Relaxed surfaces of BeTe (P63/mmc)

Miller indices refer to the conventional cell with roughly a = 3.8 Å, c = 6.0 Å. A slab's termination, or an adsorbate's site, needn't be the most stable one. Unless it was free, the lattice is the bulk crystal's, which may come from another functional.

A (11-20) slab (14 Be and 14 Te atoms), relaxed in r2SCAN with the first 12 atoms held:
28
Lattice="6.011 0 0 0 6.6886 0 0 0 25.845" pbc="T T F"
Be 0 0 10.992
Be 3.005 0 10.992
Te 4.508 2.23 10.992
Te 1.503 4.459 10.992
Te 1.503 1.115 12.922
Be 0 3.344 12.922
Be 3.005 3.344 12.922
Te 4.508 5.574 12.922
Be 0 0 14.853
Be 3.005 0 14.853
Te 4.508 2.23 14.853
Te 1.503 4.459 14.853
Te 4.508 1.744 6.642
Te 1.503 4.945 6.642
Be 0 0 7.324
Be 3.005 0 7.324
Te 1.503 1.242 9.066
Te 4.508 5.447 9.066
Be 0 3.344 9.185
Be 3.005 3.344 9.185
Be 0 3.344 16.66
Be 3.005 3.344 16.66
Te 1.503 1.242 16.779
Te 4.508 5.447 16.779
Be 0 0 18.521
Be 3.005 0 18.521
Te 4.508 1.744 19.203
Te 1.503 4.945 19.203

A (10-10) slab (10 Be and 10 Te atoms), relaxed in r2SCAN with the first 10 atoms held:
20
Lattice="3.8617 0 0 0 6.011 0 0 0 29.8667" pbc="T T F"
Be 0 0 11.589
Be 0 3.005 11.589
Te 1.931 1.503 12.704
Te 0 4.508 13.819
Be 1.931 0 14.933
Be 1.931 3.005 14.933
Te 0 1.503 16.048
Te 1.931 4.508 17.163
Be 0 0 18.278
Be 0 3.005 18.278
Te 0 4.508 7.05
Be 1.931 3.349 8.389
Be 1.931 5.667 8.389
Te 0 1.503 9.273
Te 1.931 4.508 10.59
Te 1.931 1.503 19.277
Te 0 4.508 20.594
Be 1.931 0.344 21.478
Be 1.931 2.662 21.478
Te 0 1.503 22.817
